Relaxed structures: Cu(001) on TaN(11−20) (ε-TaN structure)

The metal film is strained to fit the substrate, and the learned potential PET-MAD placed it. DFT then relaxed the substrate's upper half and the film's two nearest planes, with the rest of the film rigid.

The substrate's slab alone (36 N and 36 Ta atoms), relaxed in r2SCAN+rVV10:
72
Lattice="0 8.7128 0 -8.9876 0 0 0 0 27.5882" pbc="T T F"
N -7.264 0 5.5
N -1.728 0 5.5
N -7.264 2.904 5.5
N -1.728 2.905 5.5
N -7.264 5.808 5.5
N -1.728 5.809 5.5
Ta -6.167 1.452 6.363
Ta -2.825 1.452 6.363
Ta -6.167 4.356 6.363
Ta -2.825 4.356 6.363
Ta -6.167 7.26 6.363
Ta -2.825 7.261 6.363
N -4.496 0 6.464
Ta -0.002 0 6.491
N -4.496 2.904 6.464
Ta -0.002 2.905 6.491
N -4.496 5.808 6.464
Ta -0.002 5.809 6.491
Ta -4.494 0 8.682
Ta -4.494 2.904 8.682
Ta -4.494 5.808 8.682
Ta -7.449 1.452 8.846
Ta -1.54 1.452 8.845
Ta -7.449 4.356 8.846
Ta -1.54 4.356 8.845
Ta -7.449 7.26 8.846
Ta -1.54 7.26 8.845
N -0.001 0 9.249
N -0.001 2.904 9.249
N -0.001 5.808 9.249
N -6.259 0 9.819
N -2.729 0 9.819
N -6.259 2.904 9.819
N -2.729 2.904 9.819
N -6.259 5.809 9.819
N -2.729 5.809 9.819
Ta -0.001 0 11.334
Ta -0.001 2.904 11.334
Ta -0.001 5.808 11.334
Ta -5.989 1.452 11.402
Ta -2.999 1.452 11.402
Ta -5.989 4.356 11.402
Ta -2.999 4.356 11.402
Ta -5.989 7.261 11.402
Ta -2.999 7.261 11.402
N -4.494 0 12.217
N -4.494 2.904 12.217
N -4.494 5.809 12.217
N -7.25 0 12.343
N -1.74 0 12.343
N -7.25 2.904 12.343
N -1.74 2.904 12.343
N -7.25 5.808 12.343
N -1.74 5.808 12.343
Ta -7.453 1.452 13.95
Ta -7.453 4.356 13.95
Ta -7.453 7.26 13.95
Ta -4.495 1.451 14.003
Ta -1.536 1.452 13.95
Ta -4.495 4.356 14.003
Ta -1.536 4.356 13.95
Ta -4.495 7.26 14.003
Ta -1.536 7.26 13.95
N -0.001 0 14.48
N -0.001 2.904 14.48
N -0.001 5.808 14.48
N -5.987 -0.001 14.605
N -3.003 -0.001 14.606
N -5.987 2.904 14.605
N -3.003 2.904 14.606
N -5.987 5.808 14.605
N -3.003 5.808 14.606

The strained film alone (52 Cu atoms), relaxed in r2SCAN+rVV10:
52
Lattice="0 8.7128 0 -8.9876 0 0 0 0 27.5882" pbc="T T F"
Cu -0.647 0.432 16.688
Cu -6.178 1.102 16.688
Cu -2.721 1.772 16.688
Cu -8.252 2.442 16.688
Cu -4.796 3.113 16.688
Cu -1.339 3.783 16.688
Cu -6.87 4.453 16.688
Cu -3.413 5.123 16.688
Cu -8.944 5.793 16.688
Cu -5.487 6.464 16.688
Cu -2.03 7.134 16.688
Cu -7.561 7.804 16.688
Cu -4.104 8.474 16.688
Cu -2.376 0.097 18.488
Cu -7.907 0.768 18.488
Cu -4.45 1.438 18.488
Cu -0.993 2.108 18.488
Cu -6.524 2.778 18.488
Cu -3.067 3.448 18.488
Cu -8.598 4.119 18.488
Cu -5.141 4.789 18.488
Cu -1.685 5.459 18.488
Cu -7.216 6.129 18.488
Cu -3.759 6.8 18.488
Cu -0.302 7.47 18.488
Cu -5.833 8.14 18.488
Cu -0.647 0.433 20.35
Cu -6.178 1.103 20.35
Cu -2.722 1.774 20.35
Cu -8.252 2.444 20.35
Cu -4.796 3.114 20.35
Cu -1.339 3.784 20.35
Cu -6.87 4.455 20.35
Cu -3.413 5.125 20.35
Cu -8.944 5.795 20.35
Cu -5.487 6.465 20.35
Cu -2.03 7.135 20.35
Cu -7.561 7.806 20.35
Cu -4.104 8.476 20.35
Cu -2.376 0.098 22.13
Cu -7.907 0.768 22.13
Cu -4.45 1.438 22.13
Cu -0.993 2.109 22.13
Cu -6.524 2.779 22.13
Cu -3.067 3.449 22.13
Cu -8.598 4.119 22.13
Cu -5.141 4.79 22.13
Cu -1.685 5.46 22.13
Cu -7.215 6.13 22.13
Cu -3.759 6.8 22.13
Cu -0.302 7.47 22.13
Cu -5.833 8.141 22.13
